Relaxed point defects in GaS (P63/mmc)

Each is one defect in a periodic cell, named by the atoms that it adds and removes. Nearby atoms may have rearranged, and its site needn't be the most stable one. Unless it was free, the lattice is the bulk crystal's, which may come from another functional.

One interstitial H atom (Ga28HS28, charge +1), loosely relaxed in r2SCAN+rVV10:
57
Lattice="7.162 6.2024 0 -1.7905 9.3037 0 0 0 15.5072" pbc="T T T"
H 0.001 2.064 0.448
S 1.811 5.182 1.537
S 5.356 5.166 1.531
S -0.002 8.244 1.542
S 3.555 8.279 1.538
S 1.798 11.359 1.535
S 5.375 11.383 1.533
S -0.002 2.062 1.817
Ga 0.011 6.177 2.645
Ga 3.588 6.225 2.645
Ga 1.757 9.298 2.645
Ga 3.574 12.405 2.625
Ga 1.954 3.198 2.685
Ga 5.196 9.403 2.684
Ga 5.361 15.301 2.693
Ga 1.81 3.114 5.116
Ga 0.003 6.196 5.087
Ga 3.579 6.205 5.087
Ga 1.78 9.3 5.086
Ga 5.343 9.316 5.113
Ga 3.575 12.405 5.078
Ga 5.363 15.475 5.124
S 0 2.068 6.111
S 1.795 5.175 6.165
S 5.36 5.16 6.165
S 0.006 8.261 6.163
S 3.572 8.269 6.161
S 1.799 11.365 6.157
S 5.371 11.381 6.155
S 0.001 4.136 9.33
S 3.585 4.139 9.34
S 1.792 7.238 9.349
S 5.373 7.234 9.328
S 0.002 10.337 9.33
S 3.579 10.337 9.333
S 5.377 13.435 9.337
Ga 1.797 3.102 10.398
Ga 0.007 6.198 10.412
Ga 3.592 6.207 10.412
Ga -1.784 9.303 10.398
Ga 1.794 9.311 10.411
Ga 5.376 9.302 10.395
Ga 3.59 12.403 10.407
Ga 1.801 3.102 12.832
Ga 0.006 6.207 12.85
Ga -1.784 9.298 12.832
Ga 1.804 9.305 12.849
Ga 5.37 9.304 12.83
Ga 3.591 12.403 12.842
Ga 3.584 6.199 12.85
S 0 4.122 13.916
S 3.583 4.13 13.918
S 1.793 7.238 13.926
S 5.383 7.241 13.919
S -0.007 10.341 13.918
S 3.587 10.338 13.923
S 5.373 13.44 13.921

One interstitial C atom (CGa28S28, charge +2), loosely relaxed in r2SCAN+rVV10:
57
Lattice="7.162 6.2024 0 -1.7905 9.3037 0 0 0 15.5072" pbc="T T T"
S 6.233 8.799 0.498
S 1.102 5.515 1.595
S 4.745 5.596 1.591
S -0.687 8.691 1.61
S 2.923 8.659 1.617
S 4.698 11.727 1.618
S 1.085 11.788 1.62
C 6.596 8.594 2.02
Ga -0.671 6.593 2.662
Ga 2.905 6.565 2.657
Ga 1.111 9.708 2.679
Ga 4.685 9.682 2.729
Ga 2.908 12.823 2.664
Ga 1.122 3.489 2.758
Ga 6.507 6.575 2.763
Ga -0.653 6.603 5.094
Ga 2.913 6.567 5.09
Ga 1.117 9.7 5.11
Ga 2.909 12.804 5.1
Ga 1.11 3.487 5.216
Ga 6.492 6.591 5.215
Ga 4.747 9.661 5.238
S 4.691 5.547 6.2
S 1.124 5.576 6.19
S 2.915 8.641 6.16
S -0.647 8.651 6.198
S 1.144 11.761 6.192
S 4.715 11.767 6.154
S 6.509 8.646 6.292
S 0.721 3.736 9.319
S -1.085 6.83 9.348
S 2.494 6.822 9.342
S 6.072 6.813 9.321
S 0.7 9.93 9.342
S 4.26 9.946 9.303
S 4.282 3.734 9.36
Ga 6.067 8.907 10.306
Ga 2.494 2.693 10.401
Ga 0.705 5.787 10.399
Ga 4.293 5.806 10.405
Ga -1.088 8.904 10.398
Ga 2.499 8.894 10.395
Ga 4.29 11.997 10.406
Ga 6.03 8.929 12.716
Ga 2.519 2.67 12.85
Ga 2.48 8.882 12.829
Ga 4.277 12.027 12.835
Ga 0.684 5.84 12.863
Ga 4.239 5.788 12.869
Ga -1.059 8.9 12.85
S 0.66 3.707 13.866
S 4.273 3.734 13.94
S -1.108 6.847 13.941
S 2.471 6.833 13.948
S 6.068 6.884 13.872
S 0.71 9.928 13.933
S 4.268 9.937 13.868

One interstitial C atom (CGa28S28, charge +4), loosely relaxed in r2SCAN+rVV10:
57
Lattice="7.162 6.2024 0 -1.7905 9.3037 0 0 0 15.5072" pbc="T T T"
C 5.385 13.985 0.237
S 5.704 4.979 1.12
S -0.306 8.076 1.114
S 0.015 1.961 1.474
S 1.794 5.06 1.451
S 3.517 8.168 1.476
S 5.357 11.126 1.501
S 1.781 11.279 1.476
Ga -0.058 5.99 2.548
Ga 3.627 12.232 2.546
Ga 1.77 3.007 2.601
Ga 5.388 9.096 2.628
Ga -1.774 9.287 2.654
Ga 2.043 9.398 2.741
Ga 3.204 6.284 2.752
Ga 1.747 3.025 5.036
Ga -0.022 6.159 5.03
Ga 3.552 12.373 5.01
Ga 5.358 9.184 5.062
Ga 5.357 15.436 5.112
Ga 3.551 6.13 5.185
Ga 1.746 9.231 5.195
S 5.346 11.306 6.013
S -0.009 1.987 6.141
S 1.728 5.09 6.108
S 5.358 5.089 6.124
S 1.784 11.343 6.088
S -0.032 8.178 6.151
S 3.567 8.208 6.176
S 0.022 4.283 9.41
S 3.598 4.271 9.381
S 1.81 7.375 9.4
S 5.397 7.385 9.446
S 0.029 10.474 9.417
S 3.595 10.486 9.385
S 5.387 13.566 9.386
Ga 0.036 0.115 10.399
Ga 0.019 6.354 10.432
Ga 3.601 12.55 10.427
Ga 1.82 3.246 10.462
Ga 3.595 6.325 10.453
Ga 1.832 9.437 10.469
Ga 5.386 9.477 10.464
Ga 0.034 0.319 12.881
Ga 1.809 3.25 12.908
Ga 0.194 6.27 12.89
Ga 3.631 6.334 12.888
Ga 1.817 9.427 12.9
Ga 5.375 9.51 12.901
Ga 3.427 12.465 12.884
S 0.017 4.27 14.016
S 3.572 4.283 14.016
S 1.854 7.371 14.005
S 5.386 7.408 13.964
S 0.035 10.483 14.003
S 3.582 10.478 14.027
S 5.385 13.596 14.05

One interstitial C atom (CGa28S28, atomic moments summing to 1.3 μB), loosely relaxed in r2SCAN+rVV10:
57
Lattice="7.162 6.2024 0 -1.7905 9.3037 0 0 0 15.5072" pbc="T T T"
S -0.043 2.049 0.52
S 1.714 5.093 1.698
S 5.359 5.168 1.693
S 3.575 8.235 1.692
S -0.072 8.27 1.692
S 5.323 11.289 1.692
S 1.704 11.356 1.697
C -0.046 2.032 2.165
Ga 3.517 6.148 2.732
Ga -0.072 6.18 2.734
Ga 1.753 9.272 2.732
Ga 3.53 12.375 2.732
Ga 1.658 3.021 2.823
Ga 7.113 6.255 2.817
Ga 5.397 9.216 2.816
Ga 1.731 3.064 5.248
Ga -0.056 6.175 5.17
Ga 3.521 6.161 5.168
Ga 7.105 6.17 5.242
Ga 1.743 9.27 5.169
Ga 5.322 9.266 5.241
Ga 3.525 12.372 5.168
S -0.05 2.03 6.326
S 5.304 5.126 6.261
S 1.736 5.151 6.263
S -0.032 8.235 6.259
S 3.521 8.224 6.258
S 1.757 11.33 6.261
S 5.322 11.356 6.255
S 3.599 4.132 9.284
S 0.023 4.152 9.304
S 1.806 7.247 9.269
S 5.378 7.248 9.31
S 0.017 10.339 9.306
S 3.599 10.358 9.286
S 5.374 13.446 9.286
Ga 0.021 6.233 10.347
Ga 3.582 6.198 10.344
Ga 1.826 9.306 10.35
Ga 1.819 3.108 10.36
Ga -1.775 9.305 10.356
Ga 5.39 9.327 10.354
Ga 3.6 12.416 10.375
Ga 1.832 3.113 12.787
Ga 3.553 6.179 12.77
Ga 0.017 6.264 12.776
Ga -1.772 9.294 12.779
Ga 1.858 9.294 12.779
Ga 5.38 9.336 12.777
Ga 3.601 12.417 12.82
S 0.022 4.185 13.807
S 5.347 7.23 13.786
S 0.047 10.322 13.813
S 3.593 4.141 13.895
S 1.806 7.244 13.883
S 3.605 10.346 13.892
S 5.385 13.455 13.891

One interstitial C atom (CGa28S28, charge -2), loosely relaxed in r2SCAN+rVV10:
57
Lattice="7.162 6.2024 0 -1.7905 9.3037 0 0 0 15.5072" pbc="T T T"
S -0.043 2.092 0.363
S 1.756 5.133 1.707
S 5.391 5.197 1.707
S -0.035 8.309 1.707
S 3.612 8.277 1.7
S 5.357 11.334 1.711
S 1.744 11.395 1.702
C -0.011 2.071 2.098
Ga -0.033 6.222 2.727
Ga 3.553 6.188 2.725
Ga 1.796 9.313 2.725
Ga 3.563 12.413 2.737
Ga -0.019 0.196 2.784
Ga 1.608 3.005 2.783
Ga 5.52 9.205 2.784
Ga 1.782 3.105 5.2
Ga -0.022 6.213 5.168
Ga 3.548 6.205 5.168
Ga 7.133 6.187 5.201
Ga 1.772 9.304 5.168
Ga 5.341 9.316 5.2
Ga 3.554 12.412 5.178
S -0.019 2.066 6.306
S 1.767 5.19 6.275
S 5.318 5.165 6.279
S 0.002 8.267 6.274
S 3.546 8.263 6.273
S 1.798 11.352 6.28
S 5.357 11.405 6.274
S 1.819 7.243 9.188
S 0.035 4.132 9.303
S 3.593 4.101 9.271
S 5.395 7.242 9.311
S 0.023 10.335 9.297
S 3.636 10.354 9.271
S 5.363 13.459 9.265
Ga 3.568 6.185 10.301
Ga 0.032 6.251 10.297
Ga 1.856 9.284 10.31
Ga 1.821 3.092 10.39
Ga -1.756 9.303 10.382
Ga 5.405 9.315 10.385
Ga 3.606 12.408 10.364
Ga 0.032 6.233 12.708
Ga 3.566 6.184 12.71
Ga 1.821 9.296 12.727
Ga 1.811 3.083 12.823
Ga -1.764 9.293 12.813
Ga 5.393 9.3 12.817
Ga 3.601 12.398 12.802
S 0.021 4.202 13.811
S 1.807 7.233 13.816
S 5.33 7.191 13.802
S 3.595 4.137 13.854
S 0.054 10.297 13.857
S 3.589 10.326 13.861
S 5.397 13.422 13.851

One interstitial C atom (CGa28S28, charge -1, atomic moments summing to 0.6 μB), loosely relaxed in r2SCAN+rVV10:
57
Lattice="7.162 6.2024 0 -1.7905 9.3037 0 0 0 15.5072" pbc="T T T"
S -0.115 2.029 0.445
S 1.718 5.095 1.716
S 5.369 5.166 1.721
S 3.586 8.245 1.726
S -0.062 8.27 1.702
S 5.322 11.304 1.712
S 1.701 11.356 1.716
C -0.087 2.007 2.137
Ga 3.527 6.15 2.742
Ga -0.071 6.19 2.741
Ga 1.758 9.269 2.741
Ga 3.528 12.38 2.749
Ga -0.022 0.111 2.819
Ga 1.581 2.981 2.789
Ga 5.461 9.219 2.824
Ga 1.704 3.043 5.215
Ga -0.069 6.175 5.183
Ga 3.517 6.159 5.183
Ga 1.729 9.255 5.182
Ga 5.294 9.273 5.236
Ga 3.519 12.374 5.189
Ga 5.306 15.442 5.234
S -0.067 2.02 6.327
S 1.725 5.131 6.256
S 5.285 5.12 6.295
S -0.035 8.223 6.295
S 3.503 8.217 6.288
S 1.74 11.322 6.259
S 5.313 11.362 6.288
S 1.816 7.252 9.238
S 0.03 4.149 9.3
S 3.601 4.127 9.28
S 5.389 7.252 9.319
S 0.024 10.339 9.301
S 3.616 10.363 9.279
S 5.371 13.459 9.279
Ga 0.027 6.246 10.32
Ga 3.582 6.2 10.329
Ga 1.845 9.302 10.334
Ga 1.823 3.105 10.361
Ga -1.763 9.31 10.372
Ga 5.398 9.333 10.368
Ga 3.606 12.418 10.373
Ga 0.032 6.263 12.743
Ga 1.835 3.108 12.786
Ga 3.558 6.188 12.751
Ga -1.755 9.305 12.801
Ga 1.862 9.304 12.759
Ga 5.398 9.339 12.797
Ga 3.61 12.419 12.816
S 0.041 4.208 13.797
S 5.344 7.226 13.781
S 0.071 10.324 13.819
S 3.6 4.146 13.878
S 1.811 7.25 13.859
S 3.61 10.349 13.885
S 5.401 13.451 13.876

One interstitial C atom (CGa28S28, charge +1, atomic moments summing to 0.6 μB), loosely relaxed in r2SCAN+rVV10:
57
Lattice="7.162 6.2024 0 -1.7905 9.3037 0 0 0 15.5072" pbc="T T T"
S -0.071 2.042 0.487
S 1.645 5.103 1.641
S 5.293 5.155 1.638
S 3.497 8.225 1.641
S -0.143 8.267 1.627
S 1.644 11.339 1.641
S 5.259 11.28 1.627
C -0.253 1.949 2.079
Ga 1.609 3.028 2.698
Ga 3.465 6.146 2.691
Ga -0.154 6.183 2.685
Ga 1.675 9.249 2.689
Ga 3.478 12.369 2.681
Ga 7.048 6.178 2.799
Ga 5.261 9.244 2.794
Ga -0.16 6.173 5.124
Ga 3.464 6.158 5.126
Ga 1.656 9.228 5.125
Ga 3.463 12.372 5.119
Ga 1.591 3.016 5.2
Ga 7.031 6.14 5.227
Ga 5.223 9.265 5.22
S 1.653 11.326 6.149
S 1.65 5.112 6.151
S 5.226 5.109 6.233
S -0.108 8.213 6.243
S 3.434 8.21 6.232
S 5.236 11.347 6.235
S -0.148 2.01 6.291
S 0.091 4.161 9.337
S 1.892 7.247 9.343
S 5.461 7.255 9.346
S 0.094 10.355 9.339
S 3.671 10.363 9.321
S 5.451 13.458 9.333
S 3.676 4.158 9.354
Ga 1.885 3.123 10.4
Ga 0.09 6.233 10.394
Ga 3.688 6.225 10.414
Ga -1.692 9.319 10.398
Ga 1.898 9.323 10.392
Ga 5.462 9.331 10.389
Ga 3.68 12.417 10.418
Ga 1.911 3.131 12.825
Ga 0.099 6.285 12.825
Ga -1.658 9.306 12.829
Ga 1.949 9.313 12.825
Ga 5.471 9.372 12.821
Ga 3.652 6.202 12.875
Ga 3.688 12.429 12.859
S 3.678 4.148 13.944
S 0.11 4.209 13.86
S 1.888 7.266 13.938
S 5.49 7.278 13.895
S 0.145 10.347 13.868
S 3.693 10.361 13.939
S 5.467 13.471 13.939

One interstitial C atom (CGa28S28, charge +3, atomic moments summing to 0.6 μB), loosely relaxed in r2SCAN+rVV10:
57
Lattice="7.162 6.2024 0 -1.7905 9.3037 0 0 0 15.5072" pbc="T T T"
C 5.367 13.983 0.261
S 5.682 4.96 1.184
S -0.308 8.035 1.172
S 0.02 1.966 1.489
S 1.799 5.056 1.453
S 3.52 8.176 1.48
S 5.355 11.127 1.492
S 1.783 11.284 1.472
Ga -0.065 6.025 2.524
Ga 3.636 12.263 2.534
Ga 1.782 3.01 2.604
Ga 5.391 9.114 2.627
Ga -1.768 9.283 2.649
Ga 3.23 6.276 2.728
Ga 2.031 9.41 2.726
Ga 1.764 3.019 5.041
Ga -0.018 6.141 4.995
Ga 3.568 12.349 4.995
Ga 5.369 9.196 5.065
Ga 5.363 15.434 5.1
Ga 3.569 6.118 5.165
Ga 1.75 9.226 5.179
S 5.36 11.305 6.039
S 0 1.985 6.139
S 1.741 5.091 6.098
S 5.369 5.078 6.117
S -0.025 8.166 6.133
S 1.797 11.329 6.099
S 3.573 8.201 6.157
S 0.016 4.289 9.411
S 3.604 4.273 9.405
S 1.801 7.371 9.415
S 5.38 7.388 9.387
S 0.025 10.484 9.379
S 3.598 10.489 9.404
S 5.388 13.583 9.401
Ga 0.022 0.157 10.412
Ga 1.811 3.24 10.461
Ga 3.608 6.341 10.461
Ga 0.006 6.354 10.458
Ga 1.809 9.448 10.461
Ga 5.391 9.451 10.465
Ga 3.613 12.555 10.45
Ga 0.014 0.309 12.855
Ga 1.801 3.237 12.902
Ga 0.146 6.276 12.915
Ga 3.632 6.339 12.894
Ga 1.796 9.433 12.896
Ga 5.376 9.47 12.9
Ga 3.473 12.476 12.908
S 0.011 4.261 14.013
S 3.572 4.277 14.002
S 1.839 7.373 13.998
S 5.382 7.4 13.998
S 0.018 10.48 14
S 3.579 10.464 14.01
S 5.377 13.652 14.036

One interstitial N atom (Ga28NS28, charge -3), loosely relaxed in r2SCAN+rVV10:
57
Lattice="7.162 6.2024 0 -1.7905 9.3037 0 0 0 15.5072" pbc="T T T"
S -0.036 2.107 1.449
S 1.792 5.196 1.51
S 5.362 5.182 1.535
S -0.008 8.227 1.468
S 3.576 8.27 1.535
S 1.835 11.406 1.469
S 5.37 11.377 1.676
Ga 0.065 6.225 2.647
Ga 3.57 6.206 2.624
Ga 5.345 9.23 2.641
Ga 3.534 12.474 2.646
Ga 1.781 2.948 2.675
Ga -1.61 9.431 2.716
Ga 1.593 9.42 2.701
N -0.032 10.33 3.882
Ga 1.772 2.869 5.023
Ga 0.064 6.202 5.099
Ga 3.564 6.188 5.115
Ga 5.341 9.214 5.099
Ga -1.632 9.386 5.07
Ga 1.59 9.389 5.054
Ga 3.53 12.461 5.095
S 5.365 11.36 6.066
S 1.79 5.151 6.205
S 5.349 5.161 6.223
S 3.573 8.25 6.209
S -0.044 2.089 6.295
S -0.005 8.196 6.298
S 1.832 11.387 6.264
S 0 4.145 9.34
S 3.579 4.143 9.34
S 1.799 7.244 9.335
S 5.376 7.236 9.332
S 0.004 10.341 9.346
S 3.593 10.342 9.342
S 5.372 13.438 9.34
Ga 0.003 0.004 10.41
Ga 1.796 3.112 10.409
Ga 0.014 6.215 10.409
Ga 3.59 6.213 10.41
Ga 1.805 9.309 10.409
Ga 5.384 9.301 10.409
Ga 3.585 12.413 10.41
Ga 1.798 3.109 12.847
Ga 0.014 6.213 12.849
Ga 3.589 6.21 12.849
Ga 1.806 9.304 12.848
Ga 5.384 9.297 12.847
Ga 3.585 12.409 12.848
Ga 0.003 0.002 12.85
S 0.001 4.142 13.915
S 3.58 4.14 13.918
S 1.799 7.241 13.925
S 5.375 7.235 13.927
S 0.006 10.338 13.911
S 3.594 10.339 13.915
S 5.373 13.436 13.918

One interstitial N atom (Ga28NS28, charge -1), loosely relaxed in r2SCAN+rVV10:
57
Lattice="7.162 6.2024 0 -1.7905 9.3037 0 0 0 15.5072" pbc="T T T"
S 0.096 8.207 1.297
S 0.016 2.173 1.363
S 3.684 8.258 1.545
S 1.829 5.236 1.579
S 1.799 11.416 1.553
S 5.399 11.37 1.634
S 5.5 5.228 1.709
Ga -1.512 9.431 2.418
Ga 1.837 9.243 2.493
Ga 1.735 3.143 2.594
Ga 3.621 6.222 2.706
Ga 0.013 6.3 2.659
Ga 5.456 9.265 2.687
Ga 3.591 12.405 2.664
N -0.865 9.782 4.099
Ga 1.026 9.352 4.752
Ga 1.546 2.92 4.995
Ga -0.061 6.241 5.143
Ga 3.483 6.257 5.131
Ga 3.461 12.316 5.072
Ga 5.275 9.196 5.152
Ga -0.002 0.024 5.641
S 1.618 11.274 6.015
S 1.72 5.116 6.091
S 3.456 8.285 6.112
S 5.288 11.335 6.111
S 5.258 5.093 6.164
S -0.122 2.187 6.466
S 0.009 8.124 6.497
S 3.642 4.151 9.322
S 5.436 7.256 9.345
S 3.649 10.365 9.322
S 0.067 4.178 9.357
S 1.872 7.253 9.353
S 0.065 10.364 9.351
S 5.424 13.461 9.358
Ga 1.865 3.135 10.411
Ga 0.076 6.242 10.417
Ga 3.662 6.211 10.411
Ga -1.721 9.329 10.416
Ga 1.874 9.329 10.401
Ga 5.443 9.333 10.403
Ga 3.638 12.422 10.411
Ga 1.873 3.139 12.847
Ga 0.076 6.243 12.844
Ga 3.67 6.216 12.84
Ga -1.712 9.327 12.845
Ga 1.88 9.335 12.835
Ga 5.449 9.334 12.842
Ga 3.646 12.428 12.847
S 0.071 4.175 13.904
S 3.654 4.162 13.936
S 1.878 7.264 13.895
S 5.445 7.262 13.907
S 0.078 10.366 13.901
S 3.656 10.364 13.923
S 5.43 13.462 13.912

One interstitial N atom (Ga28NS28, charge +1), loosely relaxed in r2SCAN+rVV10:
57
Lattice="7.162 6.2024 0 -1.7905 9.3037 0 0 0 15.5072" pbc="T T T"
S 1.894 11.528 1.194
S -0.092 8.328 1.421
S 1.759 5.391 1.462
S -0.136 2.058 1.605
Ga 1.742 3.202 1.611
S 5.342 5.23 1.552
S 5.3 11.465 1.601
S 3.419 8.455 1.774
Ga 1.489 9.635 2.445
Ga -0.075 6.33 2.614
Ga 3.607 6.295 2.639
Ga 5.291 9.448 2.719
Ga 3.478 12.491 2.708
Ga 5.376 15.445 2.708
N 0.88 10.26 4.103
Ga 0.038 6.118 5.031
Ga 3.653 6.102 5.029
Ga -1.696 9.129 5.13
Ga 5.425 9.252 5.113
Ga 2.086 2.484 5.183
Ga 3.547 12.318 5.215
Ga 1.704 9.371 5.607
S 1.857 4.81 5.713
S 0.054 1.925 6.114
S 3.601 8.175 6.107
S 5.387 5.115 6.195
S 5.44 11.31 6.154
S -0.01 8.034 6.362
S 1.991 11.39 6.694
S 0.028 4.186 9.329
S 5.408 7.288 9.345
S 3.606 4.208 9.368
S 1.816 7.283 9.352
S 0.022 10.377 9.358
S 3.628 10.366 9.391
S 5.389 13.479 9.375
Ga 0.023 0.045 10.434
Ga 1.816 3.158 10.403
Ga 0.033 6.242 10.424
Ga 3.62 6.274 10.427
Ga 1.819 9.349 10.43
Ga 5.433 9.341 10.439
Ga 3.6 12.45 10.432
Ga 1.813 3.159 12.833
Ga 0.015 0.048 12.873
Ga 0.032 6.255 12.865
Ga 3.61 6.284 12.854
Ga 5.417 9.342 12.876
Ga 1.82 9.359 12.863
Ga 3.609 12.45 12.86
S 3.594 4.205 13.9
S 1.813 7.298 13.939
S 0.018 10.402 13.928
S 3.615 10.38 13.929
S 5.391 13.482 13.935
S 0.037 4.185 13.954
S 5.391 7.285 13.963

One interstitial N atom (Ga28NS28, atomic moments summing to 0.7 μB), loosely relaxed in r2SCAN+rVV10:
57
Lattice="7.162 6.2024 0 -1.7905 9.3037 0 0 0 15.5072" pbc="T T T"
S 0.106 8.166 1.264
S 0.032 2.16 1.375
S 1.828 5.202 1.572
S 3.668 8.254 1.571
S 1.792 11.417 1.629
S 5.409 11.377 1.62
S 5.509 5.219 1.683
Ga 1.792 9.246 2.414
Ga -1.49 9.4 2.364
Ga 5.465 9.277 2.642
Ga 1.712 3.135 2.653
Ga 3.62 6.185 2.669
Ga 0.038 6.274 2.658
Ga 3.629 12.421 2.676
N -0.752 9.71 4.057
Ga 1.11 9.344 4.856
Ga 1.572 3.071 5.068
Ga 3.483 6.227 5.082
Ga 5.282 9.267 5.08
Ga 3.483 12.375 5.083
Ga -0.061 6.262 5.151
Ga -1.741 9.328 5.627
S 3.341 8.363 5.893
S 1.622 11.316 6.006
S 5.289 11.356 6.122
S 1.729 5.166 6.152
S 5.269 5.154 6.164
S -0.159 2.192 6.393
S 0.009 8.131 6.54
S 3.635 4.138 9.338
S 5.428 7.25 9.35
S 3.642 10.354 9.327
S 0.056 4.164 9.363
S 1.871 7.244 9.359
S 0.06 10.355 9.352
S 5.418 13.453 9.365
Ga 1.851 3.121 10.423
Ga 0.07 6.233 10.421
Ga 3.656 6.2 10.422
Ga -1.726 9.324 10.423
Ga 1.867 9.32 10.41
Ga 5.429 9.324 10.416
Ga 3.634 12.411 10.421
Ga 1.87 9.324 12.846
Ga 1.86 3.125 12.859
Ga 0.069 6.234 12.851
Ga 3.665 6.205 12.851
Ga -1.722 9.323 12.856
Ga 5.436 9.323 12.855
Ga 3.639 12.415 12.858
S 3.645 4.148 13.945
S 0.06 4.165 13.916
S 1.873 7.25 13.905
S 5.437 7.253 13.928
S 0.071 10.354 13.919
S 3.646 10.353 13.94
S 5.425 13.455 13.92

One interstitial Na atom (Ga28NaS28, charge -1), loosely relaxed in r2SCAN+rVV10:
57
Lattice="7.162 6.2024 0 -1.7905 9.3037 0 0 0 15.5072" pbc="T T T"
S 1.779 11.568 1.324
S 1.732 5.242 1.447
S -0.048 8.345 1.427
S 3.575 8.344 1.381
S 5.331 11.47 1.438
S -0.012 2.157 1.463
S 5.306 5.29 1.464
Ga 1.784 3.184 2.526
Ga 7.116 6.268 2.494
Ga 5.318 9.393 2.484
Ga 1.781 9.547 2.471
Ga 3.551 12.523 2.517
Ga 0 6.304 2.567
Ga 3.415 6.345 2.602
Ga 1.807 8.153 4.389
Ga 1.831 3.059 4.948
Ga 7.152 6.202 4.916
Ga 5.34 9.277 4.913
Ga 3.644 5.988 4.983
Ga -0.089 6.069 4.965
Ga 3.549 12.372 4.957
S 0.007 2.064 5.978
S 1.744 5.127 6.038
S 3.653 8.114 5.966
S -0.063 8.184 5.951
S 1.795 11.473 6.023
S 5.5 5.106 6.099
S 5.27 11.265 6.083
Na 1.824 9.306 7.454
S 0.004 4.227 9.341
S 3.591 4.238 9.328
S 5.389 7.326 9.333
S 5.379 13.521 9.336
S 0.026 10.418 9.426
S 3.572 10.407 9.429
S 1.792 7.344 9.455
Ga -0.004 0.069 10.437
Ga 1.811 3.234 10.429
Ga 3.632 6.283 10.439
Ga 5.414 9.371 10.442
Ga 3.583 12.524 10.427
Ga -0.03 6.275 10.454
Ga 1.798 9.407 10.592
Ga 0.007 0.073 12.867
Ga 1.805 3.193 12.859
Ga -0.006 6.278 12.878
Ga 3.608 6.281 12.864
Ga 5.393 9.374 12.87
Ga 3.594 12.488 12.861
Ga 1.804 9.389 12.986
S 0.01 4.21 13.932
S 3.59 4.216 13.921
S 1.798 7.287 13.939
S 5.382 7.312 13.936
S -0.017 10.436 13.946
S 5.371 13.518 13.937
S 3.617 10.429 13.951

One interstitial Na atom (Ga28NaS28, charge -3), relaxed in r2SCAN+rVV10:
57
Lattice="7.162 6.2024 0 -1.7905 9.3037 0 0 0 15.5072" pbc="T T T"
S 1.78 11.556 1.342
S -0.054 8.333 1.432
S 3.589 8.308 1.405
S 5.336 11.449 1.441
S -0.013 2.142 1.456
S 1.73 5.235 1.453
S 5.311 5.272 1.469
Ga 1.776 3.177 2.516
Ga 7.114 6.256 2.492
Ga 5.325 9.377 2.487
Ga 1.786 9.53 2.474
Ga 3.562 12.511 2.511
Ga 0.003 6.302 2.573
Ga 3.407 6.327 2.623
Ga 1.812 8.116 4.372
Ga 1.824 3.065 4.943
Ga -1.789 9.301 4.919
Ga 5.342 9.277 4.921
Ga 3.645 5.982 5.005
Ga -0.09 6.082 4.979
Ga 3.559 12.374 4.955
S -0.039 8.206 5.942
S 0.009 2.062 5.979
S 1.735 5.121 6.045
S 3.647 8.116 5.957
S 1.793 11.464 5.981
S 5.515 5.103 6.1
S 5.27 11.266 6.086
Na 1.859 9.352 7.537
S 3.491 4.299 9.243
S 5.399 7.374 9.327
S 5.457 13.555 9.253
S -0.02 4.216 9.393
S 1.749 7.384 9.449
S 3.555 10.444 9.395
S 0.086 10.454 9.421
Ga -0.002 0.078 10.393
Ga 1.841 3.241 10.417
Ga -0.052 6.301 10.427
Ga 3.638 6.308 10.401
Ga 5.294 9.441 10.413
Ga 1.893 9.469 10.577
Ga 3.574 13.473 10.772
Ga 1.831 3.133 12.85
Ga 3.644 6.178 12.798
Ga 3.566 12.259 12.85
Ga 5.357 15.475 12.792
Ga -0.02 6.241 12.854
Ga 5.334 9.319 12.851
Ga 1.834 9.326 12.986
S -0.01 4.145 13.879
S 3.576 4.17 13.946
S 1.782 7.213 13.928
S 5.398 7.233 13.879
S 0.003 10.375 13.935
S 5.367 13.456 13.929
S 3.614 10.254 14.126

One interstitial Na atom (Ga28NaS28, charge -2, atomic moments summing to 0.4 μB), relaxed in r2SCAN+rVV10:
57
Lattice="7.162 6.2024 0 -1.7905 9.3037 0 0 0 15.5072" pbc="T T T"
S 1.777 11.565 1.32
S -0.052 8.343 1.429
S 3.576 8.339 1.396
S 5.332 11.458 1.437
S -0.014 2.155 1.46
S 1.735 5.247 1.458
S 5.31 5.282 1.461
Ga 1.785 3.182 2.515
Ga 7.114 6.264 2.49
Ga 5.32 9.387 2.488
Ga 1.776 9.552 2.482
Ga 3.553 12.515 2.506
Ga -0.003 6.308 2.566
Ga 3.421 6.345 2.606
Ga 1.803 8.129 4.382
Ga 1.829 3.062 4.947
Ga 7.153 6.206 4.919
Ga 5.34 9.283 4.924
Ga 3.639 6.003 4.995
Ga -0.092 6.082 4.974
Ga 3.548 12.376 4.956
S 0.008 2.068 5.983
S 1.74 5.128 6.039
S 3.648 8.128 5.971
S -0.062 8.199 5.954
S 1.793 11.483 6.021
S 5.5 5.11 6.094
S 5.267 11.274 6.088
Na 1.813 9.332 7.496
S 0.014 4.206 9.342
S 3.579 4.228 9.32
S 5.389 7.332 9.315
S 5.389 13.511 9.324
S 1.794 7.322 9.45
S 0.035 10.387 9.436
S 3.563 10.411 9.426
Ga 1.817 3.213 10.426
Ga -0.038 6.266 10.445
Ga 3.663 6.283 10.439
Ga 7.124 6.271 10.436
Ga 5.405 9.388 10.442
Ga 3.588 12.563 10.439
Ga 1.824 9.391 10.594
Ga 1.813 3.181 12.854
Ga -0.014 6.28 12.869
Ga 3.632 6.29 12.852
Ga 7.138 6.285 12.855
Ga 5.384 9.391 12.861
Ga 3.599 12.509 12.851
Ga 1.821 9.38 12.985
S 0.016 4.201 13.92
S 3.586 4.216 13.921
S 1.798 7.269 13.937
S 5.38 7.323 13.948
S -0.013 10.415 13.936
S 5.375 13.52 13.938
S 3.613 10.432 13.965
